Relaxed structures: P63mc GaN(10-10) on Fm-3m RbI(100)

5 cells of GaN(10-10) on 3 of RbI(100), with [0001] along [011]; the film is strained by −0.2% and −2.5% in the plane and +1.0% along its normal. The learned potential PET-MAD placed the film on the substrate, for up to three pairs of terminations. DFT then relaxed up to 6 Å on each side of the interface, with the rest of the substrate held and the rest of the film rigid, and the same atoms of each slab alone.

The interface (70 Ga, 15 I, 70 N and 15 Rb atoms), relaxed in r2SCAN+rVV10:
170
Lattice="5.1726 0 0 0 15.5178 0 0 0 48" pbc="T T F"
Rb 0.001 0.005 6.535
I 2.586 2.59 6.511
Rb 0.001 5.177 6.535
I 2.586 7.763 6.511
Rb 0.001 10.35 6.535
I 2.586 12.936 6.511
I 5.168 0.002 10.181
Rb 2.597 2.596 10.173
I 5.168 5.175 10.181
Rb 2.597 7.769 10.173
I 5.168 10.347 10.181
Rb 2.597 12.942 10.173
Rb 0 0 13.838
I 2.586 2.586 13.838
Rb 0 5.173 13.838
I 2.586 7.759 13.838
Rb 0 10.345 13.838
I 2.586 12.931 13.838
Rb 2.58 2.577 17.522
I 5.167 5.143 17.529
Rb 2.58 7.709 17.524
I 5.166 10.314 17.478
Rb 2.578 12.901 17.463
I 5.167 15.489 17.476
Rb 5.164 10.346 21.14
I 2.642 12.872 21.142
Rb 5.163 15.4 21.132
I 2.633 2.542 21.225
I 2.632 7.684 21.229
Rb 5.161 5.11 21.307
N 0.239 12.85 23.836
N 0.261 0.435 23.87
N 0.248 3.558 23.85
N 0.249 6.627 23.852
N 0.261 9.749 23.871
Ga 2.078 3.514 24.007
Ga 2.077 6.671 24.013
Ga 2.074 12.851 23.965
Ga 2.058 0.45 24.168
Ga 2.058 9.732 24.165
Ga 4.809 2.009 24.722
N 2.863 5.092 24.743
Ga 4.81 8.176 24.722
Ga 4.81 11.318 24.738
Ga 4.81 14.383 24.736
N 2.873 1.999 24.838
Ga 4.813 5.092 24.758
N 2.873 8.186 24.841
N 2.866 11.313 24.785
N 2.866 14.389 24.788
N 0.26 1.991 26.628
N 0.26 5.092 26.638
Ga 2.192 5.092 26.64
N 0.261 8.194 26.629
N 0.259 11.3 26.631
N 0.259 14.402 26.631
Ga 2.191 1.999 26.692
Ga 2.191 8.185 26.693
Ga 2.191 11.308 26.668
Ga 2.191 14.393 26.669
N 2.853 0.432 27.587
Ga 4.801 0.439 27.566
Ga 4.802 3.54 27.571
N 2.856 3.553 27.586
N 2.856 6.63 27.587
Ga 4.802 6.645 27.571
Ga 4.801 9.745 27.567
N 2.853 9.752 27.587
N 2.857 12.85 27.587
Ga 4.804 12.851 27.571
N 0.262 0.439 29.408
Ga 2.206 0.435 29.417
N 0.262 3.542 29.408
Ga 2.206 3.539 29.417
N 0.262 6.646 29.408
Ga 2.206 6.643 29.417
N 0.262 9.749 29.408
Ga 2.206 9.746 29.417
Ga 2.206 12.85 29.417
N 0.262 12.853 29.408
N 2.848 1.988 30.369
Ga 4.793 1.99 30.36
N 2.848 5.092 30.369
Ga 4.793 5.093 30.36
N 2.848 8.195 30.369
Ga 4.793 8.197 30.36
N 2.848 11.299 30.369
Ga 4.793 11.3 30.36
N 2.848 14.402 30.369
Ga 4.793 14.404 30.36
N 0.262 1.99 32.191
Ga 2.206 1.987 32.2
N 0.262 5.094 32.191
Ga 2.206 5.091 32.2
N 0.262 8.197 32.191
Ga 2.206 8.194 32.2
N 0.262 11.301 32.191
Ga 2.206 11.298 32.2
N 0.262 14.405 32.191
Ga 2.206 14.402 32.2
Ga 4.793 0.438 33.143
Ga 4.793 3.542 33.143
Ga 4.793 6.645 33.143
Ga 4.793 9.749 33.143
Ga 4.793 12.852 33.143
N 2.848 0.436 33.153
N 2.848 3.54 33.153
N 2.848 6.644 33.153
N 2.848 9.747 33.153
N 2.848 12.851 33.153
N 0.262 0.439 34.974
Ga 2.206 0.435 34.983
N 0.262 3.542 34.974
Ga 2.206 3.539 34.983
N 0.262 6.646 34.974
Ga 2.206 6.643 34.983
N 0.262 9.749 34.974
Ga 2.206 9.746 34.983
Ga 2.206 12.85 34.983
N 0.262 12.853 34.974
N 2.848 1.988 35.935
Ga 4.793 1.99 35.926
N 2.848 5.092 35.935
Ga 4.793 5.093 35.926
N 2.848 8.195 35.935
Ga 4.793 8.197 35.926
N 2.848 11.299 35.935
Ga 4.793 11.3 35.926
N 2.848 14.402 35.935
Ga 4.793 14.404 35.926
N 0.272 1.988 37.755
Ga 2.22 1.987 37.776
N 0.272 5.091 37.755
Ga 2.22 5.091 37.776
N 0.272 8.195 37.755
Ga 2.22 8.194 37.776
N 0.272 11.298 37.755
Ga 2.22 11.298 37.776
N 0.272 14.402 37.755
Ga 2.22 14.402 37.776
N 2.843 0.435 38.72
Ga 4.773 0.436 38.654
N 2.843 3.539 38.72
Ga 4.773 3.54 38.654
N 2.843 6.643 38.72
Ga 4.773 6.644 38.654
N 2.843 9.746 38.72
Ga 4.773 9.747 38.654
N 2.843 12.85 38.72
Ga 4.773 12.851 38.654
N 0.284 0.436 40.541
N 0.284 3.539 40.541
N 0.284 6.643 40.541
N 0.284 9.746 40.541
N 0.284 12.85 40.541
Ga 2.219 0.435 40.632
Ga 2.219 3.539 40.632
Ga 2.219 6.642 40.632
Ga 2.219 9.746 40.632
Ga 2.219 12.849 40.632
Ga 4.619 1.988 41.199
Ga 4.619 5.091 41.199
Ga 4.619 8.195 41.199
Ga 4.619 11.299 41.199
Ga 4.619 14.402 41.199
N 2.837 1.986 41.489
N 2.837 5.09 41.489
N 2.837 8.193 41.489
N 2.837 11.297 41.489
N 2.837 14.4 41.489

The strained slab of P63mc GaN(10-10) alone (70 Ga and 70 N atoms), relaxed in r2SCAN+rVV10:
140
Lattice="5.1726 0 0 0 15.5178 0 0 0 30.72" pbc="T T F"
N 0.257 0.438 6.547
N 0.257 3.541 6.547
N 0.257 6.645 6.547
N 0.257 9.748 6.547
N 0.257 12.852 6.547
Ga 2.04 0.437 6.819
Ga 2.04 3.541 6.82
Ga 2.04 6.644 6.82
Ga 2.04 9.748 6.82
Ga 2.04 12.852 6.82
Ga 4.811 1.989 7.393
Ga 4.811 5.093 7.393
Ga 4.81 8.197 7.393
Ga 4.81 11.3 7.393
Ga 4.811 14.404 7.393
N 2.875 1.989 7.489
N 2.875 5.093 7.489
N 2.875 8.196 7.489
N 2.875 11.3 7.489
N 2.875 14.403 7.489
N 0.26 1.99 9.315
N 0.26 5.093 9.315
N 0.26 8.197 9.315
N 0.26 11.3 9.316
N 0.26 14.404 9.316
Ga 2.19 1.989 9.372
Ga 2.19 5.093 9.372
Ga 2.19 8.196 9.372
Ga 2.19 11.3 9.372
Ga 2.189 14.403 9.372
N 2.859 0.438 10.278
Ga 4.807 0.438 10.253
N 2.859 3.541 10.278
Ga 4.807 3.542 10.253
N 2.859 6.644 10.278
Ga 4.807 6.645 10.253
N 2.859 9.748 10.278
Ga 4.807 9.749 10.253
N 2.859 12.852 10.278
Ga 4.807 12.852 10.253
N 0.263 0.44 12.097
Ga 2.208 0.437 12.107
N 0.263 3.543 12.097
Ga 2.208 3.54 12.107
N 0.263 6.647 12.097
Ga 2.208 6.644 12.107
Ga 2.208 9.747 12.107
N 0.263 9.751 12.097
N 0.263 12.854 12.097
Ga 2.208 12.851 12.107
Ga 4.794 1.991 13.05
Ga 4.794 5.095 13.05
Ga 4.794 8.198 13.05
Ga 4.794 11.302 13.05
Ga 4.794 14.405 13.05
N 2.85 1.99 13.059
N 2.85 5.093 13.059
N 2.85 8.197 13.059
N 2.85 11.3 13.059
N 2.85 14.404 13.059
N 0.263 1.992 14.88
Ga 2.208 1.988 14.89
N 0.263 5.095 14.88
Ga 2.208 5.092 14.89
N 0.263 8.199 14.88
Ga 2.208 8.196 14.89
N 0.263 11.302 14.88
Ga 2.208 11.299 14.89
N 0.263 14.406 14.88
Ga 2.208 14.403 14.89
N 2.85 0.438 15.842
Ga 4.794 0.439 15.832
N 2.85 3.541 15.842
Ga 4.794 3.543 15.832
N 2.85 6.645 15.842
Ga 4.794 6.646 15.832
N 2.85 9.748 15.842
Ga 4.794 9.75 15.832
N 2.85 12.852 15.842
Ga 4.794 12.854 15.832
N 0.263 0.44 17.663
Ga 2.208 0.437 17.673
N 0.263 3.543 17.663
Ga 2.208 3.54 17.673
N 0.263 6.647 17.663
Ga 2.208 6.644 17.673
Ga 2.208 9.747 17.673
N 0.263 9.751 17.663
N 0.263 12.854 17.663
Ga 2.208 12.851 17.673
N 2.85 1.99 18.625
Ga 4.794 1.991 18.616
N 2.85 5.093 18.625
Ga 4.794 5.095 18.616
N 2.85 8.197 18.625
Ga 4.794 8.198 18.616
N 2.85 11.3 18.625
Ga 4.794 11.302 18.616
N 2.85 14.404 18.625
Ga 4.794 14.405 18.616
N 0.274 1.989 20.444
N 0.274 5.093 20.444
N 0.274 8.196 20.444
N 0.274 11.3 20.444
N 0.274 14.403 20.444
Ga 2.222 1.989 20.466
Ga 2.222 5.092 20.466
Ga 2.222 8.196 20.466
Ga 2.222 11.299 20.466
Ga 2.222 14.403 20.466
Ga 4.775 0.438 21.343
Ga 4.775 3.541 21.343
Ga 4.775 6.645 21.343
Ga 4.775 9.748 21.343
Ga 4.775 12.852 21.343
N 2.845 0.437 21.409
N 2.845 3.54 21.409
N 2.845 6.644 21.409
N 2.845 9.747 21.409
N 2.845 12.851 21.409
N 0.286 0.437 23.23
N 0.286 3.541 23.23
N 0.286 6.644 23.23
N 0.286 9.748 23.23
N 0.286 12.851 23.23
Ga 2.221 0.436 23.321
Ga 2.221 3.54 23.321
Ga 2.221 6.644 23.321
Ga 2.221 9.747 23.321
Ga 2.221 12.851 23.321
Ga 4.621 1.989 23.888
Ga 4.621 5.093 23.888
Ga 4.621 8.196 23.888
Ga 4.621 11.3 23.888
Ga 4.621 14.403 23.888
N 2.839 1.988 24.178
N 2.839 5.091 24.178
N 2.839 8.195 24.178
N 2.839 11.298 24.178
N 2.839 14.402 24.178
